Relaxed point defects in Ga4Sb3As (I-42m)

Each is one defect in a periodic cell, named by the atoms that it adds and removes. Nearby atoms may have rearranged, and its site needn't be the most stable one. Unless it was free, the lattice is the bulk crystal's, which may come from another functional.

Mg in place of one Ga atom (As16Ga63MgSb48, charge -1), relaxed in r2SCAN:
128
Lattice="0 -12.0354 -12.0177 -12.0354 0 -12.0177 12.0354 0 -12.0177" pbc="T T T"
Sb -0.004 -12.034 -36.038
Mg 1.389 -10.643 -31.424
As 6.003 -12.032 -30.052
Sb -2.988 -9.035 -30.045
Ga -1.448 -10.652 -28.567
Ga 4.591 -10.58 -28.595
Ga 1.462 -7.443 -28.595
Sb 0.006 -9.034 -27.061
Sb -6.011 -9.025 -27.041
Sb 6.026 -9.03 -27.031
Sb 3.006 -6.006 -27.028
Ga -4.445 -10.46 -25.472
Ga 1.578 -10.459 -25.493
Ga 7.593 -10.452 -25.485
Ga -1.57 -7.605 -25.496
Ga 4.439 -7.595 -25.483
Ga 1.582 -4.438 -25.483
Sb -6.014 -12.032 -24.035
As -3.006 -9.025 -24.042
As 3.006 -9.028 -24.041
Sb -0.005 -6.017 -24.039
Sb 6.015 -6.018 -24.03
Ga -7.599 -10.474 -22.59
Ga -1.586 -10.456 -22.587
Ga 4.437 -10.451 -22.589
Ga 10.444 -10.415 -22.591
Ga -4.437 -7.606 -22.584
Ga 1.58 -7.599 -22.589
Ga 7.603 -7.597 -22.583
Ga -1.579 -4.429 -22.584
Ga 4.433 -4.431 -22.585
Ga 1.614 -1.585 -22.592
Sb 9.037 -12.031 -21.037
Sb -6.028 -9.023 -21.034
Sb -0.003 -9.027 -21.033
Sb 6.02 -9.028 -21.03
Sb -9.021 -6.029 -21.036
Sb -3.011 -6.016 -21.038
Sb 3.002 -6.014 -21.033
Sb 9.019 -6.011 -21.025
Sb -0.001 -2.995 -21.036
Sb 6.02 -3.018 -21.025
Ga -4.6 -10.605 -19.476
Ga 1.429 -10.606 -19.474
Ga 7.456 -10.606 -19.472
Ga 10.618 -7.451 -19.511
Ga -7.428 -7.43 -19.451
Ga -1.434 -7.446 -19.474
Ga 4.588 -7.444 -19.477
Ga -4.588 -4.587 -19.474
Ga 1.423 -4.578 -19.474
Ga 7.445 -4.589 -19.478
Ga -1.454 -1.449 -19.451
Ga 4.58 -1.42 -19.511
As 6.017 -12.032 -18.028
Sb -8.973 -8.975 -18.012
Sb -3.013 -9.028 -18.027
Sb 3.008 -9.024 -18.024
As -12.027 -6.032 -18.034
As -6.002 -6.002 -18.029
As -0.002 -6.018 -18.03
As 6.017 -6.017 -18.029
Sb -9.024 -3.011 -18.025
Sb -3.028 -3.025 -18.024
Sb 2.998 -2.991 -18.027
Sb 9.025 -3.013 -18.024
As -0.084 -0.083 -17.955
Ga -1.432 -10.61 -16.576
Ga 4.59 -10.608 -16.572
Ga 7.452 -7.453 -16.59
Ga -4.595 -7.444 -16.574
Ga 1.422 -7.443 -16.573
Ga -7.442 -4.594 -16.572
Ga -1.434 -4.596 -16.575
Ga 4.581 -4.585 -16.59
Ga 10.619 -4.6 -16.588
Ga -4.595 -1.428 -16.573
Ga 1.38 -1.45 -16.55
Ga 7.436 -1.42 -16.588
Sb 3.004 -12.032 -15.02
Sb -0.002 -9.03 -15.022
Sb -3.014 -6.021 -15.02
Sb 3.008 -6.013 -15.023
Sb 9.03 -6.021 -15.031
Sb -6.022 -3.007 -15.021
Sb -0.008 -3.037 -14.998
Sb 6.015 -3.009 -15.033
Sb 12.032 -3.012 -15.025
Sb -3.034 -0.005 -14.995
Sb 3 0.001 -15.042
Sb 9.019 -0.004 -15.024
Ga 1.576 -10.456 -13.453
Ga -1.582 -7.596 -13.464
Ga 4.435 -7.6 -13.466
Ga -4.441 -4.438 -13.46
Ga 1.575 -4.444 -13.455
Ga 7.598 -4.439 -13.473
Ga -7.599 -1.578 -13.463
Ga -1.584 -1.584 -13.457
Ga 4.431 -1.573 -13.479
Ga 10.461 -1.572 -13.462
As -3.023 -9.025 -12.031
As 3.011 -9.024 -12.017
Sb 0.003 -6.014 -12.02
Sb 6.019 -6.017 -12.018
As -9.029 -3.018 -12.031
As -3.011 -3.011 -12.011
As 3.012 -3.008 -12.024
As 9.025 -3.007 -12.024
Sb 0.002 -0.001 -12.015
Sb 6.015 -0.003 -12.022
Ga 1.562 -7.598 -10.574
Ga -1.583 -4.439 -10.562
Ga 4.431 -4.438 -10.564
Ga -4.441 -1.585 -10.562
Ga 1.584 -1.585 -10.568
Ga 7.603 -1.576 -10.567
Sb -0.012 -9.011 -9.055
Sb -9.014 -0.011 -9.054
Sb 0.005 -3.013 -9.011
Sb 6.019 -3.009 -9.017
Sb -3.012 0 -9.012
Sb 3.012 0 -9.016
Ga 1.437 -4.6 -7.458
Ga -1.43 -1.433 -7.457
Ga 4.591 -1.43 -7.454
As -0.001 -0.001 -6.011
Ga 1.428 -1.429 -4.558

Zn in place of one Ga atom (As16Ga63Sb48Zn, charge -1), relaxed in r2SCAN:
128
Lattice="0 -12.0354 -12.0177 -12.0354 0 -12.0177 12.0354 0 -12.0177" pbc="T T T"
Sb -2.995 -12.033 -33.05
Sb 2.973 -12.002 -33.028
Sb 0.032 -9.062 -33.027
Zn 1.413 -10.623 -31.467
Sb -2.989 -9.031 -30.048
Ga -1.418 -10.644 -28.602
Ga 4.577 -10.578 -28.611
Ga 1.458 -7.457 -28.612
Sb 3.003 -12.034 -27.063
Sb 0.004 -9.03 -27.062
Sb -3.015 -12.033 -27.034
Sb 3.003 -6.014 -27.038
Ga -4.441 -10.462 -25.477
Ga 1.581 -10.456 -25.499
Ga 7.596 -10.452 -25.482
Ga -1.572 -7.605 -25.495
Ga 4.439 -7.594 -25.486
Ga 1.582 -4.437 -25.481
Sb -6.022 -12.03 -24.029
As -9.028 -9.026 -24.028
As -3.009 -9.024 -24.042
As 3.007 -9.026 -24.043
Sb -0.006 -6.016 -24.039
Sb 6.017 -6.017 -24.031
Sb -0.001 0.001 -24.015
Ga -7.618 -10.477 -22.568
Ga -1.584 -10.455 -22.59
Ga 4.439 -10.45 -22.591
Ga 10.463 -10.418 -22.568
Ga -4.44 -7.607 -22.582
Ga 1.583 -7.596 -22.59
Ga 7.605 -7.596 -22.583
Ga -1.578 -4.428 -22.58
Ga 4.437 -4.43 -22.585
Ga 1.614 -1.57 -22.567
Sb -3.013 -12.033 -21.033
Sb -6.031 -9.024 -21.033
Sb -0.002 -9.024 -21.035
Sb 6.022 -9.028 -21.031
Sb -9.024 -6.029 -21.033
Sb -3.012 -6.016 -21.037
Sb 3.005 -6.012 -21.032
Sb 0 -2.995 -21.032
Sb 6.016 -3.007 -21.025
Ga -4.6 -10.604 -19.477
Ga 1.429 -10.606 -19.475
Ga 7.458 -10.607 -19.471
Ga 10.63 -7.462 -19.506
Ga -1.433 -7.444 -19.473
Ga 4.591 -7.443 -19.477
Ga -4.591 -4.588 -19.472
Ga 1.426 -4.577 -19.472
Ga 7.446 -4.588 -19.479
Ga 4.571 -1.407 -19.507
Ga -7.455 -7.454 -19.449
Ga -1.427 -1.426 -19.449
Sb -9.04 -9.041 -18.061
As -6.031 -12.031 -18.034
As 6.017 -12.032 -18.027
Sb -3.012 -9.027 -18.027
Sb 3.01 -9.024 -18.024
As -12.03 -6.029 -18.033
As -6.014 -6.013 -18.03
As 0 -6.017 -18.028
As 6.019 -6.016 -18.028
Sb -9.027 -3.011 -18.024
Sb -3.017 -3.014 -18.026
Sb 3.003 -2.991 -18.028
Sb 9.025 -3.011 -18.023
As -0.002 0 -18.039
Ga -1.431 -10.608 -16.573
Ga 4.592 -10.607 -16.57
Ga 7.453 -7.453 -16.589
Ga -4.595 -7.443 -16.575
Ga 1.424 -7.444 -16.571
Ga -7.443 -4.594 -16.573
Ga -1.43 -4.591 -16.575
Ga 4.582 -4.583 -16.588
Ga 10.617 -4.597 -16.585
Ga -4.592 -1.426 -16.574
Ga 1.389 -1.418 -16.585
Ga 7.436 -1.419 -16.587
Sb 3.006 -12.033 -15.018
Sb -6.016 -9.03 -15.022
Sb 0 -9.03 -15.018
Sb 6.023 -9.022 -15.021
Sb -3.01 -6.02 -15.021
Sb 3.011 -6.015 -15.022
Sb 9.027 -6.019 -15.028
Sb -6.021 -3.006 -15.023
Sb 0.002 -3.017 -15.019
Sb 6.016 -3.007 -15.031
Sb 12.032 -3.01 -15.023
Sb 9.021 -0.004 -15.021
Ga -1.581 -7.596 -13.46
Ga 4.432 -7.602 -13.459
Ga -4.44 -4.437 -13.464
Ga 1.575 -4.441 -13.46
Ga 7.597 -4.437 -13.468
Ga -7.598 -1.579 -13.459
Ga -1.582 -1.582 -13.467
Ga 4.429 -1.572 -13.479
Ga 10.461 -1.572 -13.457
Ga 1.577 -10.458 -13.45
As -3.012 -9.027 -12.02
Sb 0.006 -6.021 -12.013
Sb 6.018 -6.016 -12.016
As -9.03 -3.01 -12.019
As -3.009 -3.009 -12.017
As 3.011 -3.007 -12.024
As 9.026 -3.007 -12.02
Sb 0.002 0.001 -12.023
Sb 6.017 -0.004 -12.022
Ga 1.558 -7.616 -10.55
Ga -1.583 -4.44 -10.568
Ga 4.428 -4.439 -10.564
Ga -4.441 -1.584 -10.568
Ga 1.582 -1.583 -10.571
Ga 7.605 -1.575 -10.562
Sb -3.007 -6.016 -9.008
Sb 0.002 -3.012 -9.015
Sb 6.017 -3.009 -9.017
Sb 3.012 0.001 -9.019
Ga 1.432 -4.597 -7.458
Ga -1.432 -1.431 -7.458
Ga 4.589 -1.43 -7.453
As -0.002 0 -6.01
Ga 1.427 -1.428 -4.555

One interstitial H atom (As6Ga24HSb18, charge +1), loosely relaxed in r2SCAN:
49
Lattice="3.0088 -9.0265 -6.0089 3.0088 9.0265 -6.0089 9.0265 -3.0088 6.0089" pbc="T T T"
Sb 6.026 -2.974 -9.029
Ga 4.515 -1.422 -7.557
Ga 7.411 -4.579 -7.473
Ga 10.625 -1.365 -7.47
Ga 7.483 1.548 -7.536
Ga 4.596 4.647 -7.47
As 5.805 0.249 -6.222
Sb 9.08 -3.043 -6.063
As 6.018 -6.002 -6.006
Sb 9.026 3.032 -5.973
Sb 3.009 3.086 -5.998
H 6.689 -0.634 -5.345
Ga 7.448 -7.414 -4.553
Ga 10.617 -4.602 -4.574
Ga 4.596 -4.549 -4.61
Ga 13.47 -1.391 -4.578
Ga 10.64 1.46 -4.568
Ga 7.448 4.643 -4.565
Ga 4.589 7.488 -4.575
Ga 4.526 1.532 -4.515
Ga 7.804 -1.746 -4.203
Sb 6.014 -8.996 -3.006
Sb 9.031 -5.995 -2.997
Sb 2.996 -5.938 -3.042
Sb 11.994 -2.954 -3.049
Sb 3.007 0.023 -2.997
Sb 6.028 3.061 -3.001
Sb 5.977 -3.046 -2.926
Sb 9.1 0.082 -2.924
Ga 10.47 -7.572 -1.459
Ga 10.443 4.467 -1.452
Ga 7.627 -4.446 -1.404
Ga 10.495 -1.558 -1.396
Ga 4.44 -1.519 -1.422
Ga 1.581 1.598 -1.445
Ga 7.571 1.623 -1.425
Sb 12.025 -12.009 -0.003
As 9.04 -8.986 -0.003
Sb 12.033 -5.971 -0.011
As 3.011 -2.965 0.002
As 9.033 -2.974 0.021
Sb 6.026 0.032 0.027
As 9.036 3.029 0.002
Ga 10.457 -4.407 1.45
Ga 7.611 -1.55 1.464
Ga 10.445 1.617 1.453
Sb 9.023 -5.973 3.009
Sb 6.015 -2.969 3.01
Sb 9.041 0.026 3.015

One interstitial H atom (As6Ga24HSb18, charge -1), loosely relaxed in r2SCAN:
49
Lattice="3.0088 -9.0265 -6.0089 3.0088 9.0265 -6.0089 9.0265 -3.0088 6.0089" pbc="T T T"
Sb 6.046 -3.008 -9.006
Ga 7.519 -4.631 -7.519
Ga 4.627 -1.418 -7.45
Ga 4.62 4.655 -7.453
Ga 10.628 -1.41 -7.446
Ga 7.504 1.459 -7.447
Sb 3.018 -9.005 -5.98
As 6.053 -5.973 -5.976
Sb 3.038 -2.99 -5.967
Sb 9.036 -3.008 -6.019
As 6.115 -0.032 -6.047
H 3.193 0.105 -5.95
Ga 4.141 1.001 -4.993
Ga 7.491 -7.414 -4.551
Ga 7.493 -1.424 -4.563
Ga 4.623 -4.565 -4.521
Ga 10.629 -4.538 -4.549
Ga 13.48 -1.405 -4.542
Ga 10.607 1.428 -4.545
Ga 7.397 4.532 -4.467
Ga 4.613 7.461 -4.545
Sb 5.883 2.845 -3.124
Sb 6.057 -8.997 -3.001
Sb 3.029 -5.994 -2.971
Sb 9.056 -5.976 -2.971
Sb 6.045 -2.966 -2.971
Sb 12.063 -2.976 -2.976
Sb 9.03 0.008 -2.992
Sb 12.028 3.023 -2.995
Sb 9.02 6.018 -2.985
Sb 2.978 -0.015 -2.876
Ga 7.584 1.662 -1.513
Ga 10.487 -7.571 -1.425
Ga 7.626 -4.395 -1.411
Ga 4.481 -1.561 -1.377
Ga 10.486 -1.542 -1.421
Ga 1.595 1.627 -1.384
Ga 10.464 4.454 -1.429
As 9.047 -9.003 0.017
Sb 6.039 -5.978 0.038
As 3.053 -2.999 0.047
As 9.055 -2.965 0.043
Sb 6.078 0.043 0.022
Sb 12.005 0.119 -0.021
As 9.012 3.045 0.013
Ga 10.477 -4.407 1.492
Ga 7.61 -1.564 1.481
Ga 10.446 1.638 1.458
Sb 9.053 0.024 3.033

One interstitial H atom (As6Ga24HSb18, atomic moments summing to 0.5 μB), loosely relaxed in r2SCAN:
49
Lattice="3.0088 -9.0265 -6.0089 3.0088 9.0265 -6.0089 9.0265 -3.0088 6.0089" pbc="T T T"
Sb 6.021 -2.972 -9.007
Sb 9.013 0.03 -8.993
Ga 4.502 -1.374 -7.572
Ga 7.444 -4.566 -7.454
Ga 7.439 1.563 -7.547
Ga 4.598 4.636 -7.461
Ga 10.606 -1.387 -7.441
As 5.713 0.339 -6.292
As 6.027 -5.995 -6.001
Sb 9.082 -3.049 -6.014
Sb 9.02 3.001 -5.964
Sb 3.02 3.081 -5.972
H 6.727 -0.68 -5.38
Ga 10.616 -4.61 -4.594
Ga 4.611 -4.519 -4.606
Ga 13.464 -1.388 -4.577
Ga 7.454 4.633 -4.562
Ga 4.59 7.479 -4.563
Ga 7.448 -7.419 -4.541
Ga 10.612 1.423 -4.535
Ga 4.545 1.535 -4.513
Ga 7.682 -1.636 -4.339
Sb 3 -5.912 -3.074
Sb 11.97 -2.957 -3.072
Sb 9.037 -5.992 -2.993
Sb 3.024 0.022 -2.988
Sb 6.042 3.054 -2.986
Sb 6.03 -3.056 -2.921
Sb 9.099 0.008 -2.917
Ga 10.471 -7.566 -1.452
Ga 10.451 4.463 -1.452
Ga 7.616 -4.463 -1.385
Ga 10.51 -1.559 -1.381
Ga 4.465 -1.549 -1.438
Ga 1.589 1.599 -1.439
Ga 7.616 1.601 -1.444
Sb 12.028 -12.009 0.002
As 9.034 -8.984 0
Sb 12.043 -5.951 -0.018
As 3.017 -2.966 0.006
As 9.038 -2.982 0.029
Sb 6.029 0.036 0.022
As 9.048 3.019 0.006
Ga 10.463 -4.407 1.46
Ga 7.609 -1.551 1.466
Ga 10.453 1.62 1.45
Sb 9.025 -5.986 3.01
Sb 6.012 -2.966 3.02
Sb 9.045 0.029 3.019

Sn in place of one Sb atom (As16Ga64Sb47Sn, charge -1), relaxed in r2SCAN:
128
Lattice="0 -12.0354 -12.0177 -12.0354 0 -12.0177 12.0354 0 -12.0177" pbc="T T T"
Ga 1.429 -10.605 -31.511
Sb 3.004 -9.03 -30.046
Ga -1.426 -10.611 -28.601
Ga 4.592 -10.605 -28.596
Ga 1.428 -7.443 -28.597
Sb -3.011 -12.034 -27.044
Sb -0.003 -9.025 -27.044
Sb 3.003 -6.014 -27.039
Ga -4.443 -10.457 -25.481
Ga 1.578 -10.456 -25.486
Ga 7.613 -10.455 -25.486
Ga -1.581 -7.594 -25.482
Ga 4.439 -7.594 -25.487
Ga 1.576 -4.421 -25.488
As -3.011 -9.026 -24.036
As 3.009 -9.025 -24.04
As 9.027 -9.025 -24.028
Sb -6.02 -6.019 -24.03
Sb -0.004 -6.009 -24.036
As 3.005 -3.007 -24.028
Ga -7.616 -10.452 -22.581
Ga -1.585 -10.452 -22.581
Ga 4.44 -10.452 -22.589
Ga 10.482 -10.481 -22.624
Ga -4.438 -7.601 -22.579
Ga 1.58 -7.595 -22.59
Ga 7.6 -7.599 -22.598
Ga -1.588 -4.42 -22.583
Ga 4.433 -4.433 -22.599
Ga 1.55 -1.552 -22.622
Sb 3.011 -12.031 -21.031
Sb 9.029 -12.019 -21.038
Sb -6.022 -9.031 -21.03
Sb 0.001 -9.023 -21.031
Sb 6.021 -9.025 -21.033
Sb 12.016 -9.029 -21.036
Sb -3.009 -6.014 -21.033
Sb 3.008 -6.013 -21.037
Sb 0.015 -3.008 -21.038
Sb 6.012 -3.01 -21.033
Sb 3.005 -0.017 -21.037
Ga -4.589 -10.603 -19.469
Ga 1.428 -10.605 -19.469
Ga 7.448 -10.618 -19.478
Ga -7.449 -7.447 -19.471
Ga -1.435 -7.446 -19.472
Ga 4.585 -7.448 -19.479
Ga 10.615 -7.448 -19.476
Ga -4.589 -4.587 -19.472
Ga 1.417 -4.588 -19.478
Ga 7.448 -4.586 -19.477
Ga -1.43 -1.43 -19.494
Ga 4.586 -1.419 -19.477
As -6.02 -12.034 -18.029
As -0.001 -12.034 -18.023
Sb -3.006 -9.03 -18.018
Sb 3.009 -9.025 -18.021
Sb 9.025 -9.027 -18.033
As -6.019 -6.017 -18.026
As -0.002 -6.017 -18.031
As 6.017 -6.018 -18.031
Sb -3.006 -3.004 -18.03
Sb 3.009 -3.011 -18.033
Sb 9.024 -3.008 -18.021
As 0 0 -18.039
Ga -1.426 -10.61 -16.557
Ga 4.589 -10.622 -16.575
Ga -4.591 -7.443 -16.575
Ga 1.412 -7.444 -16.576
Ga 7.445 -7.447 -16.577
Ga -7.447 -4.589 -16.575
Ga -1.429 -4.591 -16.58
Ga 4.589 -4.589 -16.577
Ga 10.619 -4.59 -16.575
Ga -4.593 -1.429 -16.58
Ga 1.426 -1.426 -16.585
Ga 7.443 -1.412 -16.575
Sb 3.001 -12.015 -15.019
Sb -6.015 -9.028 -15.021
Sb 0.02 -9.031 -15.021
Sb 6.014 -9.027 -15.026
Sb -3.005 -6.019 -15.021
Sb 3.008 -6.021 -15.025
Sb 9.024 -6.015 -15.026
Sb -6.022 -3.004 -15.022
Sb 0.003 -3.01 -15.026
Sb 6.02 -3.008 -15.026
Sb 12.013 -3.002 -15.021
Sb 3.01 -0.002 -15.026
Sb 9.029 -0.019 -15.02
Ga -1.578 -7.612 -13.469
Ga 4.438 -7.596 -13.458
Ga -4.441 -4.439 -13.47
Ga 1.579 -4.441 -13.463
Ga 7.593 -4.442 -13.458
Ga -7.616 -1.579 -13.469
Ga -1.58 -1.579 -13.468
Ga 4.441 -1.578 -13.463
Ga 1.549 -10.484 -13.421
Ga 10.481 -1.551 -13.422
As 3.012 -9.023 -12.03
Sb -6.019 -6.016 -12.016
Sb 0.003 -6.026 -12.016
As -3.01 -3.009 -12.022
As 3.01 -3.009 -12.017
As 9.019 -3.013 -12.033
Sb -6.026 0.001 -12.017
Sb -0.001 0.001 -12.015
Sb 6.025 -0.001 -12.017
Ga 1.585 -7.616 -10.561
Ga -1.581 -4.44 -10.571
Ga 4.436 -4.435 -10.56
Ga -4.441 -1.582 -10.57
Ga 1.583 -1.582 -10.563
Ga 7.614 -1.584 -10.564
Sb -3.01 -6.021 -9.016
Sb 3.005 -6.018 -9.013
Sb -0.003 -3.01 -9.013
Sb 6.019 -3.004 -9.012
Sb -3.013 -0.002 -9.013
Ga 1.43 -4.587 -7.451
Ga -1.429 -1.428 -7.451
Ga 4.587 -1.43 -7.452
As -0.001 -6.017 -6.011
Sb 3.004 -3.003 -6.001
As 6.017 0 -6.012
Ga 1.423 -1.424 -4.54
Sn -0.002 0 0

Mg in place of one Ga atom (As16Ga63MgSb48, charge -1), relaxed in r2SCAN+rVV10:
128
Lattice="0 -11.9814 -11.9701 -11.9814 0 -11.9701 11.9814 0 -11.9701" pbc="T T T"
Sb -0.003 -11.979 -35.895
Mg 1.381 -10.595 -31.295
As 5.973 -11.979 -29.932
Sb -2.973 -8.991 -29.926
Ga -1.441 -10.602 -28.455
Ga 4.569 -10.533 -28.483
Ga 1.452 -7.409 -28.482
Sb 2.987 -11.979 -26.951
Sb 0.004 -8.992 -26.953
Sb 5.998 -8.991 -26.923
Sb 2.992 -5.98 -26.921
Ga -4.426 -10.411 -25.369
Ga 1.571 -10.411 -25.392
Ga 7.562 -10.406 -25.383
Ga -1.564 -7.57 -25.395
Ga 4.418 -7.562 -25.381
Ga 1.575 -4.417 -25.381
Sb -5.988 -11.976 -23.938
Sb 0.002 -11.98 -23.938
As -2.994 -8.982 -23.949
As 2.992 -8.988 -23.947
Sb -0.003 -5.989 -23.944
Sb 5.988 -5.991 -23.932
Ga -7.567 -10.422 -22.5
Ga -1.58 -10.405 -22.5
Ga 4.415 -10.406 -22.502
Ga 10.396 -10.369 -22.501
Ga -4.416 -7.573 -22.495
Ga 1.576 -7.564 -22.501
Ga 7.571 -7.566 -22.494
Ga -1.574 -4.409 -22.496
Ga 4.412 -4.406 -22.496
Ga 1.605 -1.579 -22.502
Sb 8.995 -11.976 -20.95
Sb -8.982 -6.001 -20.952
Sb -2.997 -5.989 -20.953
Sb -0.001 -2.983 -20.953
Sb -2.997 -11.978 -20.947
Sb -5.999 -8.984 -20.949
Sb -0.001 -8.985 -20.95
Sb 5.991 -8.989 -20.949
Sb 2.99 -5.986 -20.949
Sb 8.979 -5.984 -20.941
Sb 5.994 -3.001 -20.941
Ga -4.582 -10.56 -19.396
Ga 1.422 -10.557 -19.394
Ga 7.423 -10.556 -19.393
Ga -7.395 -7.395 -19.377
Ga -1.427 -7.412 -19.396
Ga 4.57 -7.409 -19.399
Ga 10.574 -7.418 -19.435
Ga -4.569 -4.567 -19.397
Ga 1.418 -4.556 -19.396
Ga 7.41 -4.568 -19.401
Ga -1.446 -1.443 -19.375
Ga 4.557 -1.41 -19.436
As 5.991 -11.977 -17.958
Sb -3.001 -8.988 -17.956
Sb 2.997 -8.983 -17.952
As -11.976 -6.005 -17.962
As -5.976 -5.976 -17.958
As -0.002 -5.989 -17.961
As 5.99 -5.988 -17.956
Sb -8.985 -2.999 -17.955
Sb -3.015 -3.012 -17.954
Sb 2.985 -2.975 -17.956
Sb 8.984 -2.998 -17.954
Sb -8.934 -8.933 -17.941
As -0.085 -0.082 -17.884
Ga -1.423 -10.56 -16.512
Ga 4.573 -10.561 -16.507
Ga -4.577 -7.41 -16.509
Ga 1.416 -7.406 -16.511
Ga 7.418 -7.419 -16.525
Ga -7.408 -4.575 -16.508
Ga -1.424 -4.574 -16.511
Ga 4.561 -4.562 -16.524
Ga 10.57 -4.579 -16.522
Ga -4.575 -1.42 -16.51
Ga 1.375 -1.44 -16.485
Ga 7.401 -1.412 -16.522
Sb 2.991 -11.979 -14.964
Sb 0.003 -8.989 -14.965
Sb 5.995 -8.983 -14.963
Sb -2.998 -5.995 -14.961
Sb 2.995 -5.986 -14.965
Sb 8.986 -5.992 -14.969
Sb -5.994 -2.994 -14.96
Sb 5.989 -2.994 -14.969
Sb 11.978 -2.998 -14.964
Sb 8.982 -0.003 -14.966
Sb -0.006 -3.022 -14.937
Sb -3.022 -0.002 -14.936
Ga 1.571 -10.41 -13.4
Ga -1.571 -7.564 -13.41
Ga 4.413 -7.566 -13.412
Ga -4.419 -4.418 -13.405
Ga 1.569 -4.425 -13.401
Ga 7.562 -4.419 -13.415
Ga -7.565 -1.569 -13.408
Ga -1.577 -1.575 -13.405
Ga 4.41 -1.565 -13.423
Ga 10.414 -1.565 -13.408
As -3.007 -8.986 -11.985
As 2.997 -8.983 -11.97
Sb 0.003 -5.986 -11.971
Sb 5.99 -5.991 -11.97
As -8.989 -3.001 -11.984
As -2.997 -2.995 -11.965
As 2.998 -2.995 -11.977
As 8.985 -2.994 -11.978
Sb 5.992 -0.002 -11.974
Ga 1.558 -7.564 -10.532
Ga -1.578 -4.418 -10.522
Ga 4.409 -4.417 -10.524
Ga -4.42 -1.576 -10.522
Ga 1.577 -1.578 -10.529
Ga 7.572 -1.57 -10.524
Sb -0.008 -8.973 -9.02
Sb 0.004 -2.998 -8.976
Sb 5.992 -2.996 -8.983
Sb -8.978 -0.006 -9.019
Sb 2.997 0 -8.978
Ga 1.426 -4.58 -7.428
Ga -1.424 -1.426 -7.427
Ga 4.571 -1.424 -7.424
As -0.002 -0.001 -5.987
Ga 1.419 -1.423 -4.541
